Relaxed structures from a DFT study of these cases:
- a 2-atom Ti cluster on Si(111), with one CH3 on each top Si atom
- a single Ti adatom on Si(111), with one CH3 on each top Si atom
- a 3-atom Ti cluster on Si(111), with one CH3 on each top Si atom
- a 4-atom Ti cluster on Si(111), with one CH3 on each top Si atom
- a 5-atom Ti cluster on Si(111), with one CH3 on each top Si atom
- a 6-atom Ti cluster on Si(111), with one CH3 on each top Si atom

They can include metastable forms and reference structures, such as a clean host or a free molecule. Learned potentials proposed many of the starting structures, and made any amorphous part.

A slab (C9H36Si54Ti3, net moment 4 μB), relaxed in r2SCAN+rVV10 with the first 27 atoms held:
102
Lattice="11.531 0 0 -5.7655 9.9861 0 0 0 29.4" pbc="T T F"
H 1.919 1.111 2
H 5.762 1.111 2
H 9.606 1.111 2
H -0.003 4.44 2
H 3.841 4.44 2
H 7.684 4.44 2
H -1.925 7.769 2
H 1.919 7.769 2
H 5.762 7.769 2
Si 1.919 1.111 3.496
Si 5.762 1.111 3.496
Si 9.606 1.111 3.496
Si -0.003 4.44 3.496
Si 3.841 4.44 3.496
Si 7.684 4.44 3.496
Si -1.925 7.769 3.496
Si 1.919 7.769 3.496
Si 5.762 7.769 3.496
Si 3.841 0.002 4.28
Si 7.684 0.002 4.28
Si 11.528 0.002 4.28
Si 1.919 3.33 4.28
Si 5.762 3.33 4.28
Si 9.606 3.33 4.28
Si -0.003 6.659 4.28
Si 3.841 6.659 4.28
Si 7.684 6.659 4.28
Si -0.002 0.004 6.633
Si 3.841 0.002 6.628
Si 7.681 0.002 6.627
Si 1.914 3.333 6.634
Si 5.756 3.332 6.633
Si 9.602 3.329 6.633
Si -0.006 6.66 6.631
Si 3.837 6.664 6.633
Si 7.685 6.659 6.633
Si -0.008 2.224 7.428
Si 3.832 2.22 7.422
Si 7.675 2.219 7.418
Si -1.927 5.549 7.425
Si 1.914 5.555 7.425
Si 5.757 5.555 7.421
Si -3.845 8.88 7.42
Si -0.006 8.88 7.419
Si 3.836 8.886 7.421
Si -0.008 2.228 9.782
Si 3.833 2.214 9.773
Si 7.674 2.215 9.767
Si -1.918 5.558 9.779
Si 1.91 5.563 9.778
Si 5.758 5.559 9.776
Si -3.838 8.886 9.77
Si -0.006 8.88 9.768
Si 3.828 8.892 9.773
Si 3.831 4.44 10.543
Si 7.681 4.44 10.536
Si 5.758 7.789 10.542
Si 1.906 1.112 10.581
Si 5.749 1.109 10.576
Si 9.595 1.125 10.58
Si -0.002 4.444 10.586
Si -1.923 7.773 10.579
Si 1.913 7.783 10.581
C 3.792 4.409 12.45
C 7.657 4.386 12.443
C 5.768 7.87 12.444
C 1.875 1.056 12.487
C 5.689 1.072 12.48
C 9.539 1.171 12.485
C 0.036 4.449 12.492
C -1.87 7.734 12.478
C 1.917 7.844 12.48
H 4.661 0.941 12.823
H 8.509 1.136 12.843
H 8.464 3.766 12.835
H 6.738 3.899 12.803
H 2.857 3.973 12.805
H -1.167 6.97 12.817
H 2.266 8.818 12.826
H 5.841 8.906 12.777
H 2.396 0.173 12.861
H 6.281 0.247 12.877
H 10.072 0.331 12.933
H 0.848 1.018 12.855
H 2.35 1.933 12.928
H 6.067 1.992 12.929
H 9.992 2.09 12.862
H 0.573 3.578 12.871
H 4.587 3.787 12.887
H -0.969 4.432 12.919
H 0.54 5.34 12.871
H 3.779 5.417 12.919
H 7.8 5.371 12.935
H 2.575 7.094 12.926
H 6.666 7.405 12.903
H -2.837 7.491 12.925
H 4.84 7.495 12.922
H 0.917 7.685 12.886
H -1.546 8.691 12.889
Ti 5.75 5.686 13.84
Ti 4.587 5.908 15.872
Ti 6.909 5.942 15.867

A slab (C9H36Si54Ti3, net moment 5.8 μB), relaxed in r2SCAN+rVV10 with the first 27 atoms held:
102
Lattice="11.531 0 0 -5.7655 9.9861 0 0 0 29.4" pbc="T T F"
H 1.919 1.111 2
H 5.762 1.111 2
H 9.606 1.111 2
H -0.003 4.44 2
H 3.841 4.44 2
H 7.684 4.44 2
H -1.925 7.769 2
H 1.919 7.769 2
H 5.762 7.769 2
Si 1.919 1.111 3.496
Si 5.762 1.111 3.496
Si 9.606 1.111 3.496
Si -0.003 4.44 3.496
Si 3.841 4.44 3.496
Si 7.684 4.44 3.496
Si -1.925 7.769 3.496
Si 1.919 7.769 3.496
Si 5.762 7.769 3.496
Si 3.841 0.002 4.28
Si 7.684 0.002 4.28
Si 11.528 0.002 4.28
Si 1.919 3.33 4.28
Si 5.762 3.33 4.28
Si 9.606 3.33 4.28
Si -0.003 6.659 4.28
Si 3.841 6.659 4.28
Si 7.684 6.659 4.28
Si 3.843 0.002 6.628
Si 7.684 0.001 6.628
Si 11.527 0.001 6.628
Si 1.919 3.33 6.631
Si 5.763 3.33 6.628
Si 9.606 3.327 6.628
Si -0.004 6.66 6.627
Si 3.839 6.662 6.627
Si 7.685 6.659 6.619
Si -0.002 2.22 7.41
Si 3.841 2.221 7.409
Si 7.683 2.22 7.407
Si -1.928 5.548 7.397
Si 1.917 5.55 7.404
Si 5.764 5.552 7.394
Si -3.845 8.875 7.395
Si -0.003 8.878 7.408
Si 3.84 8.879 7.407
Si -1.941 5.554 9.743
Si 5.776 5.56 9.739
Si -3.845 8.86 9.74
Si -0.008 2.212 9.763
Si 3.85 2.219 9.762
Si 7.684 2.218 9.755
Si 1.913 5.559 9.754
Si -0.002 8.879 9.757
Si 3.839 8.878 9.756
Si 1.926 1.087 10.51
Si -0.021 4.445 10.505
Si 7.68 4.434 10.542
Si 3.853 4.457 10.498
Si -1.921 7.767 10.542
Si 5.761 7.772 10.541
Si 5.768 1.107 10.554
Si 9.601 1.107 10.553
Si 1.919 7.774 10.552
C 1.931 1.024 12.428
C -0.059 4.47 12.427
C 3.883 4.496 12.418
C 5.765 1.092 12.461
C 9.589 1.113 12.46
C 7.658 4.437 12.451
C -1.923 7.75 12.451
C 1.925 7.776 12.459
C 5.773 7.783 12.45
H 3.22 3.66 12.747
H 1.297 0.211 12.788
H 5.202 0.238 12.844
H 2.961 0.894 12.786
H 1.528 2.009 12.767
H 9.134 2.027 12.846
H -0.678 3.64 12.796
H 7.043 3.621 12.835
H 0.996 4.33 12.759
H 4.898 4.347 12.796
H -0.45 5.421 12.796
H 7.256 5.375 12.838
H 3.481 5.453 12.775
H -2.525 6.924 12.836
H -0.909 7.64 12.841
H 6.788 7.672 12.837
H 5.36 8.717 12.837
H 9.018 0.269 12.852
H 6.78 1.023 12.857
H 10.6 1.053 12.873
H 5.308 1.995 12.875
H 8.662 4.311 12.859
H 1.332 6.953 12.865
H 5.172 6.966 12.853
H 2.938 7.671 12.853
H -2.331 8.678 12.855
H 1.513 8.708 12.85
Ti 2.012 2.001 14.823
Ti 0.714 3.905 14.822
Ti 3.087 4.005 14.822

A slab (C9H36Si54Ti3, net moment 5.7 μB), relaxed in r2SCAN+rVV10 with the first 27 atoms held:
102
Lattice="11.531 0 0 -5.7655 9.9861 0 0 0 29.4" pbc="T T F"
H 1.919 1.111 2
H 5.762 1.111 2
H 9.606 1.111 2
H -0.003 4.44 2
H 3.841 4.44 2
H 7.684 4.44 2
H -1.925 7.769 2
H 1.919 7.769 2
H 5.762 7.769 2
Si 1.919 1.111 3.496
Si 5.762 1.111 3.496
Si 9.606 1.111 3.496
Si -0.003 4.44 3.496
Si 3.841 4.44 3.496
Si 7.684 4.44 3.496
Si -1.925 7.769 3.496
Si 1.919 7.769 3.496
Si 5.762 7.769 3.496
Si 3.841 0.002 4.28
Si 7.684 0.002 4.28
Si 11.528 0.002 4.28
Si 1.919 3.33 4.28
Si 5.762 3.33 4.28
Si 9.606 3.33 4.28
Si -0.003 6.659 4.28
Si 3.841 6.659 4.28
Si 7.684 6.659 4.28
Si -0.001 0.002 6.631
Si 3.839 0 6.631
Si 7.684 0.004 6.624
Si 1.92 3.332 6.627
Si 5.764 3.329 6.623
Si 9.604 3.329 6.624
Si -0.003 6.658 6.627
Si 3.839 6.66 6.627
Si 7.683 6.662 6.631
Si -0.004 2.224 7.399
Si 3.844 2.221 7.399
Si 7.684 2.221 7.405
Si -1.927 5.547 7.398
Si 1.919 5.55 7.405
Si 5.761 5.546 7.397
Si -3.847 8.879 7.425
Si 0 8.878 7.4
Si 3.839 8.881 7.4
Si -0.016 2.229 9.745
Si 3.853 2.225 9.746
Si -1.927 5.536 9.745
Si 5.761 5.531 9.742
Si 0.011 8.885 9.746
Si 3.83 8.886 9.746
Si 7.684 2.221 9.753
Si 1.919 5.55 9.754
Si -3.847 8.879 9.788
Si 1.916 1.139 10.512
Si 5.766 1.111 10.546
Si 9.605 1.115 10.546
Si -0.003 4.444 10.543
Si 3.837 4.438 10.543
Si 7.682 4.437 10.546
Si -1.902 7.756 10.507
Si 1.922 7.766 10.546
Si 5.74 7.75 10.504
C 9.615 1.146 12.45
C 1.941 1.225 12.428
C -1.854 7.701 12.426
C 5.675 7.725 12.421
C 5.792 1.095 12.45
C 3.834 4.425 12.454
C 7.655 4.435 12.451
C -0.015 4.456 12.453
C 1.938 7.77 12.456
H 6.452 0.308 12.819
H 2.619 0.413 12.774
H 0.923 1.055 12.814
H 6.155 2.044 12.848
H 9.972 2.111 12.816
H 2.318 2.193 12.764
H 4.399 3.576 12.843
H 6.642 4.269 12.821
H -1.035 4.388 12.838
H 2.815 4.361 12.842
H 0.433 5.373 12.84
H -1.224 6.88 12.778
H 2.501 6.918 12.843
H 6.335 6.932 12.802
H -2.901 7.554 12.769
H 4.653 7.568 12.776
H -1.473 8.662 12.81
H 2.396 8.682 12.845
H 6.046 8.718 12.759
H 10.268 0.377 12.873
H 4.802 0.912 12.877
H 8.615 0.988 12.856
H 0.549 3.614 12.859
H 8.287 3.641 12.854
H 4.283 5.335 12.854
H 8.005 5.382 12.869
H 0.926 7.708 12.859
Ti 1.883 0.201 14.805
Ti 6.496 8.246 14.802
Ti -2.631 8.271 14.795

A slab (C9H36Si54Ti3, net moment 4.2 μB), relaxed in r2SCAN+rVV10 with the first 27 atoms held:
102
Lattice="11.531 0 0 -5.7655 9.9861 0 0 0 29.4" pbc="T T F"
H 1.919 1.111 2
H 5.762 1.111 2
H 9.606 1.111 2
H -0.003 4.44 2
H 3.841 4.44 2
H 7.684 4.44 2
H -1.925 7.769 2
H 1.919 7.769 2
H 5.762 7.769 2
Si 1.919 1.111 3.496
Si 5.762 1.111 3.496
Si 9.606 1.111 3.496
Si -0.003 4.44 3.496
Si 3.841 4.44 3.496
Si 7.684 4.44 3.496
Si -1.925 7.769 3.496
Si 1.919 7.769 3.496
Si 5.762 7.769 3.496
Si 3.841 0.002 4.28
Si 7.684 0.002 4.28
Si 11.528 0.002 4.28
Si 1.919 3.33 4.28
Si 5.762 3.33 4.28
Si 9.606 3.33 4.28
Si -0.003 6.659 4.28
Si 3.841 6.659 4.28
Si 7.684 6.659 4.28
Si 0 0.003 6.63
Si 3.841 0.002 6.626
Si 7.682 0.001 6.626
Si 1.915 3.333 6.629
Si 5.759 3.326 6.629
Si 9.605 3.327 6.63
Si -3.844 6.657 6.63
Si -0.003 6.662 6.624
Si 3.842 6.663 6.63
Si -0.003 2.221 7.411
Si 3.834 2.22 7.407
Si 7.681 2.218 7.405
Si -1.92 5.547 7.402
Si 5.763 5.546 7.403
Si 1.918 5.555 7.399
Si -3.843 8.877 7.401
Si -0.004 8.878 7.402
Si 3.84 8.884 7.403
Si 1.906 5.563 9.746
Si -3.835 8.883 9.749
Si -0.005 8.88 9.749
Si -0.004 2.222 9.762
Si 3.835 2.209 9.757
Si 7.68 2.21 9.755
Si 5.761 5.549 9.758
Si -1.911 5.558 9.751
Si 3.827 8.89 9.752
Si 5.755 1.106 10.548
Si 3.826 4.44 10.504
Si 7.696 4.438 10.506
Si 1.915 7.779 10.549
Si 5.76 7.781 10.495
Si 1.911 1.107 10.555
Si 9.604 1.12 10.555
Si 0.004 4.44 10.552
Si -1.92 7.768 10.55
C 5.687 1.063 12.448
C 3.756 4.433 12.417
C 7.782 4.381 12.416
C 5.777 7.779 12.403
C 1.891 1.043 12.462
C 9.574 1.155 12.464
C 0.079 4.453 12.46
C -1.875 7.723 12.455
C 1.916 7.839 12.454
H 8.676 3.84 12.728
H 2.425 0.164 12.827
H 4.673 0.835 12.781
H 0.867 0.99 12.835
H 8.549 1.152 12.839
H 10.066 2.054 12.843
H 0.625 3.582 12.828
H 2.8 4.041 12.765
H 0.59 5.347 12.824
H 3.784 5.454 12.841
H -1.234 6.909 12.799
H 6.647 7.224 12.797
H 4.842 7.391 12.837
H 2.282 8.808 12.8
H 5.897 8.783 12.813
H 6.351 0.3 12.856
H 10.087 0.293 12.892
H 2.361 1.922 12.907
H 5.962 2.018 12.905
H 4.51 3.772 12.893
H 6.97 3.784 12.882
H -0.911 4.434 12.915
H 7.882 5.374 12.894
H 2.556 7.075 12.897
H -2.864 7.565 12.891
H 0.912 7.699 12.855
H -1.482 8.653 12.866
Ti 5.789 5.36 13.741
Ti 5.748 4.149 15.779
Ti 5.851 6.402 15.878

A slab (C9H36Si54Ti3, net moment 4.2 μB), relaxed in r2SCAN+rVV10 with the first 27 atoms held:
102
Lattice="11.531 0 0 -5.7655 9.9861 0 0 0 29.4" pbc="T T F"
H 1.919 1.111 2
H 5.762 1.111 2
H 9.606 1.111 2
H -0.003 4.44 2
H 3.841 4.44 2
H 7.684 4.44 2
H -1.925 7.769 2
H 1.919 7.769 2
H 5.762 7.769 2
Si 1.919 1.111 3.496
Si 5.762 1.111 3.496
Si 9.606 1.111 3.496
Si -0.003 4.44 3.496
Si 3.841 4.44 3.496
Si 7.684 4.44 3.496
Si -1.925 7.769 3.496
Si 1.919 7.769 3.496
Si 5.762 7.769 3.496
Si 3.841 0.002 4.28
Si 7.684 0.002 4.28
Si 11.528 0.002 4.28
Si 1.919 3.33 4.28
Si 5.762 3.33 4.28
Si 9.606 3.33 4.28
Si -0.003 6.659 4.28
Si 3.841 6.659 4.28
Si 7.684 6.659 4.28
Si -0.004 0.006 6.629
Si 3.841 0.004 6.623
Si 1.92 3.33 6.626
Si 5.761 3.33 6.625
Si 9.603 3.332 6.629
Si -3.844 6.662 6.628
Si -0.002 6.656 6.629
Si 3.844 6.655 6.628
Si 1.916 9.985 6.629
Si -0.004 2.226 7.405
Si 3.841 2.221 7.402
Si 7.68 2.219 7.401
Si 1.922 5.547 7.406
Si 5.769 5.548 7.406
Si -1.925 5.55 7.411
Si -3.846 8.884 7.399
Si -0.008 8.876 7.402
Si 3.84 8.874 7.403
Si 3.841 2.221 9.747
Si 7.671 2.225 9.747
Si -3.834 8.891 9.745
Si 0.009 2.231 9.754
Si -1.924 5.55 9.761
Si 1.923 5.538 9.757
Si 5.767 5.537 9.755
Si -0.017 8.885 9.751
Si 3.843 8.877 9.757
Si 1.922 1.12 10.549
Si 5.756 1.11 10.549
Si 9.606 1.121 10.495
Si 3.849 4.434 10.547
Si 1.908 7.767 10.507
Si 5.778 7.767 10.506
Si -0.003 4.447 10.556
Si 7.692 4.434 10.553
Si -1.932 7.767 10.552
C 9.579 1.113 12.404
C 3.917 4.396 12.448
C 1.826 7.727 12.419
C 5.855 7.752 12.416
C 5.707 1.07 12.454
C 1.921 1.187 12.453
C 7.714 4.369 12.461
C 0.027 4.486 12.465
C -2.007 7.781 12.46
H 0.937 7.184 12.741
H 5.069 0.254 12.8
H 8.701 0.565 12.784
H 10.507 0.711 12.845
H 9.471 2.116 12.819
H 1.572 2.163 12.793
H 7.176 3.493 12.827
H 4.932 4.174 12.782
H 8.739 4.309 12.831
H 1.051 4.484 12.841
H -0.465 5.385 12.841
H -2.549 6.909 12.83
H 6.809 7.348 12.758
H -2.521 8.673 12.822
H 1.267 0.437 12.901
H 6.695 0.921 12.894
H 2.923 1.032 12.856
H 5.306 2 12.86
H -0.486 3.624 12.895
H 3.256 3.632 12.859
H 7.251 5.251 12.907
H 3.637 5.351 12.901
H 2.642 7.139 12.893
H 5.098 7.095 12.892
H -1.015 7.767 12.913
H 1.724 8.725 12.881
H 5.84 8.769 12.852
Ti 3.847 8.684 13.754
Ti 3.759 7.445 15.764
Ti 4.025 9.702 15.888

A slab (C9H36Si54Ti3), relaxed in r2SCAN+rVV10 with the first 27 atoms held:
102
Lattice="11.531 0 0 -5.7655 9.9861 0 0 0 29.4" pbc="T T F"
H 1.919 1.111 2
H 5.762 1.111 2
H 9.606 1.111 2
H -0.003 4.44 2
H 3.841 4.44 2
H 7.684 4.44 2
H -1.925 7.769 2
H 1.919 7.769 2
H 5.762 7.769 2
Si 1.919 1.111 3.496
Si 5.762 1.111 3.496
Si 9.606 1.111 3.496
Si -0.003 4.44 3.496
Si 3.841 4.44 3.496
Si 7.684 4.44 3.496
Si -1.925 7.769 3.496
Si 1.919 7.769 3.496
Si 5.762 7.769 3.496
Si 3.841 0.002 4.28
Si 7.684 0.002 4.28
Si 11.528 0.002 4.28
Si 1.919 3.33 4.28
Si 5.762 3.33 4.28
Si 9.606 3.33 4.28
Si -0.003 6.659 4.28
Si 3.841 6.659 4.28
Si 7.684 6.659 4.28
Si 3.836 0 6.632
Si 11.529 0.001 6.628
Si 1.907 3.333 6.635
Si 5.75 3.319 6.639
Si 9.608 3.328 6.625
Si -3.845 6.662 6.612
Si 0 6.655 6.623
Si 3.843 6.655 6.63
Si 1.922 9.985 6.627
Si -0.007 2.216 7.419
Si 3.817 2.215 7.439
Si 7.686 2.219 7.402
Si 5.776 5.548 7.383
Si -1.928 5.553 7.382
Si 1.919 5.551 7.421
Si -3.849 8.874 7.403
Si -0.003 8.873 7.396
Si 3.843 8.875 7.409
Si 7.73 2.231 9.747
Si -1.911 5.558 9.719
Si 5.817 5.574 9.716
Si -3.819 8.895 9.747
Si 0.013 8.858 9.741
Si 0.019 2.217 9.773
Si 3.88 2.233 9.801
Si 1.948 5.557 9.782
Si 3.866 8.881 9.758
Si 5.812 1.099 10.478
Si 9.631 1.111 10.549
Si 0.013 4.448 10.507
Si 7.716 4.447 10.528
Si 3.897 4.487 10.525
Si -1.916 7.766 10.528
Si 1.939 7.779 10.543
Si 5.793 7.774 10.533
Si 1.893 1.095 10.632
C 5.828 1.027 12.391
C -0.213 4.448 12.408
C 7.745 4.418 12.439
C 3.941 4.467 12.406
C -1.984 7.747 12.434
C 5.716 7.69 12.437
C 1.786 0.867 12.514
C 9.611 1.086 12.461
Ti 3.492 2.314 12.469
C 1.881 7.798 12.457
H -1.274 4.303 12.613
H 6.636 0.369 12.713
H 10.162 0.223 12.839
H 4.939 0.563 12.848
H 0.72 1.047 12.752
H 8.593 1.028 12.847
H 8.292 3.548 12.806
H 4.899 4.095 12.807
H 8.216 5.314 12.846
H 3.856 5.481 12.819
H 6.325 6.871 12.823
H -2.996 7.511 12.77
H 4.688 7.521 12.761
H 0.853 7.729 12.818
H -3.739 9.818 12.794
H 6.011 1.988 12.889
H 10.068 1.985 12.879
H 6.738 4.369 12.852
H 0.034 5.405 12.904
H -1.311 7.001 12.858
H 2.445 6.962 12.884
H 6.061 8.619 12.891
H -1.718 8.716 12.858
H 2.321 8.71 12.865
H 0.188 3.521 12.993
Ti 1.904 4.248 13.276
H 3.791 1.965 14.301
Ti 1.958 2.191 14.279
H 1.423 3.86 15.034

A slab (C9H36Si54Ti3, net moment 4.2 μB), relaxed in PBEsol with the first 27 atoms held:
102
Lattice="11.531 0 0 -5.7655 9.9861 0 0 0 29.4" pbc="T T F"
H 1.919 1.111 2
H 5.762 1.111 2
H 9.606 1.111 2
H -0.003 4.44 2
H 3.841 4.44 2
H 7.684 4.44 2
H -1.925 7.769 2
H 1.919 7.769 2
H 5.762 7.769 2
Si 1.919 1.111 3.496
Si 5.762 1.111 3.496
Si 9.606 1.111 3.496
Si -0.003 4.44 3.496
Si 3.841 4.44 3.496
Si 7.684 4.44 3.496
Si -1.925 7.769 3.496
Si 1.919 7.769 3.496
Si 5.762 7.769 3.496
Si 3.841 0.002 4.28
Si 7.684 0.002 4.28
Si 11.528 0.002 4.28
Si 1.919 3.33 4.28
Si 5.762 3.33 4.28
Si 9.606 3.33 4.28
Si -0.003 6.659 4.28
Si 3.841 6.659 4.28
Si 7.684 6.659 4.28
Si -0.002 0.003 6.626
Si 3.84 0 6.626
Si 7.685 0.004 6.621
Si 1.921 3.331 6.624
Si 5.766 3.327 6.621
Si 9.604 3.33 6.622
Si -0.003 6.658 6.624
Si 3.84 6.66 6.624
Si 7.683 6.661 6.626
Si -0.004 2.224 7.39
Si 3.844 2.22 7.39
Si 7.686 2.22 7.398
Si -1.927 5.548 7.391
Si 1.919 5.549 7.394
Si 5.762 5.546 7.387
Si -3.847 8.879 7.403
Si -0.001 8.878 7.389
Si 3.839 8.881 7.391
Si -0.018 2.23 9.734
Si 3.857 2.227 9.735
Si 7.688 2.219 9.744
Si -1.927 5.534 9.736
Si 1.919 5.55 9.74
Si 5.763 5.529 9.73
Si 0.011 8.886 9.735
Si 3.827 8.886 9.736
Si -3.848 8.879 9.756
Si 1.919 1.134 10.478
Si 5.769 1.111 10.533
Si 9.607 1.112 10.537
Si -0.001 4.444 10.53
Si 3.837 4.441 10.527
Si 7.683 4.434 10.532
Si -1.907 7.759 10.483
Si 1.919 7.764 10.529
Si 5.744 7.753 10.475
C 5.801 1.096 12.439
C 9.619 1.138 12.445
C 1.933 1.183 12.402
C 3.836 4.428 12.437
C 7.655 4.423 12.439
C -0.017 4.458 12.44
C -1.89 7.74 12.408
C 5.703 7.739 12.398
C 1.93 7.766 12.44
H 2.633 0.352 12.728
H -2.968 7.565 12.72
H 6.063 8.76 12.719
H 6.498 0.326 12.806
H 8.613 0.946 12.85
H 0.898 0.98 12.77
H 6.133 2.068 12.837
H 9.948 2.123 12.814
H 2.289 2.165 12.762
H 0.599 3.641 12.848
H 4.452 3.601 12.826
H 8.319 3.641 12.84
H 6.637 4.223 12.81
H -1.042 4.332 12.825
H 2.813 4.313 12.828
H 0.384 5.408 12.829
H 4.244 5.369 12.84
H -1.23 6.94 12.787
H 2.531 6.927 12.827
H 6.411 6.954 12.761
H 4.681 7.545 12.768
H 0.91 7.66 12.842
H -1.546 8.742 12.762
H 2.354 8.704 12.832
H 10.303 0.38 12.866
H 4.809 0.875 12.871
H 7.976 5.391 12.865
Ti 1.901 0.265 14.64
Ti 6.555 8.164 14.641
Ti -2.666 8.257 14.623

A slab (C9H36Si54Ti3, net moment 4.2 μB), relaxed in rev-vdW-DF2 with the first 27 atoms held:
102
Lattice="11.531 0 0 -5.7655 9.9861 0 0 0 29.4" pbc="T T F"
H 1.919 1.111 2
H 5.762 1.111 2
H 9.606 1.111 2
H -0.003 4.44 2
H 3.841 4.44 2
H 7.684 4.44 2
H -1.925 7.769 2
H 1.919 7.769 2
H 5.762 7.769 2
Si 1.919 1.111 3.496
Si 5.762 1.111 3.496
Si 9.606 1.111 3.496
Si -0.003 4.44 3.496
Si 3.841 4.44 3.496
Si 7.684 4.44 3.496
Si -1.925 7.769 3.496
Si 1.919 7.769 3.496
Si 5.762 7.769 3.496
Si 3.841 0.002 4.28
Si 7.684 0.002 4.28
Si 11.528 0.002 4.28
Si 1.919 3.33 4.28
Si 5.762 3.33 4.28
Si 9.606 3.33 4.28
Si -0.003 6.659 4.28
Si 3.841 6.659 4.28
Si 7.684 6.659 4.28
Si -0.002 0.002 6.638
Si 3.84 0 6.638
Si 7.684 0.004 6.632
Si 1.92 3.331 6.635
Si 5.765 3.328 6.632
Si 9.604 3.33 6.633
Si -0.003 6.658 6.635
Si 3.84 6.659 6.635
Si 7.683 6.661 6.638
Si -0.005 2.223 7.414
Si 3.844 2.221 7.415
Si 7.685 2.22 7.422
Si -1.926 5.548 7.415
Si 1.919 5.549 7.419
Si 5.762 5.546 7.411
Si -3.847 8.879 7.432
Si -0.001 8.878 7.414
Si 3.839 8.88 7.414
Si -0.016 2.229 9.768
Si 3.854 2.226 9.769
Si 7.686 2.219 9.778
Si -1.926 5.536 9.769
Si 1.919 5.55 9.775
Si 5.763 5.532 9.764
Si -3.848 8.879 9.797
Si 0.01 8.885 9.769
Si 3.829 8.885 9.769
Si 1.918 1.134 10.53
Si -1.907 7.759 10.532
Si 5.744 7.754 10.525
Si 5.767 1.111 10.572
Si 9.606 1.112 10.575
Si -0.001 4.443 10.571
Si 3.838 4.44 10.569
Si 7.683 4.436 10.572
Si 1.92 7.765 10.572
C 5.787 1.095 12.489
C 9.619 1.129 12.492
C 1.932 1.197 12.462
C 3.837 4.432 12.489
C 7.662 4.428 12.489
C -0.012 4.455 12.491
C -1.876 7.725 12.465
C 5.688 7.734 12.456
C 1.929 7.768 12.492
H 2.602 0.366 12.81
H 0.902 1.034 12.842
H 2.313 2.167 12.816
H -1.231 6.912 12.832
H 6.352 6.928 12.833
H -2.935 7.565 12.8
H 4.661 7.577 12.819
H -1.508 8.704 12.838
H 6.074 8.727 12.8
H 6.465 0.316 12.864
H 10.285 0.355 12.903
H 4.788 0.893 12.907
H 8.612 0.954 12.898
H 6.128 2.06 12.891
H 9.968 2.101 12.87
H 0.586 3.627 12.898
H 4.432 3.595 12.882
H 8.315 3.64 12.89
H 6.645 4.245 12.866
H 2.814 4.338 12.881
H -1.035 4.353 12.882
H 0.411 5.393 12.88
H 4.262 5.363 12.891
H 8 5.389 12.906
H 2.519 6.927 12.884
H 0.909 7.676 12.893
H 2.361 8.7 12.885
Ti 1.906 0.266 14.836
Ti -2.684 8.246 14.819
Ti 6.527 8.167 14.843

A slab (C9H36Si54Ti3, net moment 2.3 μB), relaxed in PBEsol with the first 27 atoms held:
102
Lattice="11.531 0 0 -5.7655 9.9861 0 0 0 29.4" pbc="T T F"
H 1.919 1.111 2
H 5.762 1.111 2
H 9.606 1.111 2
H -0.003 4.44 2
H 3.841 4.44 2
H 7.684 4.44 2
H -1.925 7.769 2
H 1.919 7.769 2
H 5.762 7.769 2
Si 1.919 1.111 3.496
Si 5.762 1.111 3.496
Si 9.606 1.111 3.496
Si -0.003 4.44 3.496
Si 3.841 4.44 3.496
Si 7.684 4.44 3.496
Si -1.925 7.769 3.496
Si 1.919 7.769 3.496
Si 5.762 7.769 3.496
Si 3.841 0.002 4.28
Si 7.684 0.002 4.28
Si 11.528 0.002 4.28
Si 1.919 3.33 4.28
Si 5.762 3.33 4.28
Si 9.606 3.33 4.28
Si -0.003 6.659 4.28
Si 3.841 6.659 4.28
Si 7.684 6.659 4.28
Si 0 0.003 6.625
Si 3.841 0.002 6.623
Si 7.684 0.001 6.623
Si 1.915 3.335 6.625
Si 5.758 3.325 6.626
Si 9.606 3.327 6.625
Si -3.84 6.657 6.625
Si -0.003 6.666 6.618
Si 3.839 6.664 6.626
Si -0.003 2.221 7.397
Si 3.833 2.22 7.395
Si 7.682 2.218 7.394
Si -1.916 5.547 7.388
Si 5.764 5.549 7.386
Si 1.915 5.557 7.389
Si -3.844 8.875 7.394
Si -0.003 8.881 7.394
Si 3.843 8.884 7.397
Si -0.004 2.219 9.742
Si 3.839 2.196 9.74
Si 7.676 2.197 9.739
Si -1.913 5.548 9.731
Si 5.762 5.538 9.742
Si 1.904 5.554 9.732
Si -3.828 8.879 9.741
Si -0.003 8.871 9.738
Si 3.828 8.883 9.746
Si 1.909 1.105 10.534
Si 5.755 1.097 10.536
Si 9.607 1.117 10.535
Si 0.001 4.434 10.531
Si 3.827 4.426 10.477
Si 7.694 4.424 10.483
Si -1.917 7.757 10.533
Si 1.916 7.769 10.535
Si 5.767 7.769 10.483
C 1.887 1.048 12.442
C 5.683 1.121 12.437
C 9.576 1.177 12.445
C 0.062 4.447 12.439
C 3.767 4.506 12.381
C 7.767 4.471 12.39
C -1.863 7.733 12.439
C 5.764 7.789 12.404
C 1.904 7.877 12.438
H 8.575 3.799 12.729
H 2.159 8.902 12.746
H 2.486 0.201 12.815
H 4.686 0.8 12.779
H 0.856 0.926 12.813
H 8.541 1.132 12.821
H 5.85 2.143 12.837
H 10.031 2.112 12.807
H 0.661 3.602 12.812
H 2.905 3.927 12.754
H 0.523 5.377 12.807
H 3.559 5.528 12.779
H 8.057 5.466 12.807
H -1.175 6.947 12.788
H 0.909 7.639 12.845
H -1.507 8.696 12.836
H 5.783 8.837 12.752
H 10.132 0.339 12.893
H 6.429 0.448 12.885
H 2.295 1.969 12.886
H -0.943 4.37 12.882
Ti 5.795 5.463 12.935
H 2.632 7.203 12.917
H 4.841 7.396 12.931
H -2.849 7.529 12.889
H 6.659 7.379 12.975
H 4.592 3.992 13.089
H 6.926 3.986 13.136
Ti 5.765 4.111 15.131
Ti 5.833 6.09 15.352
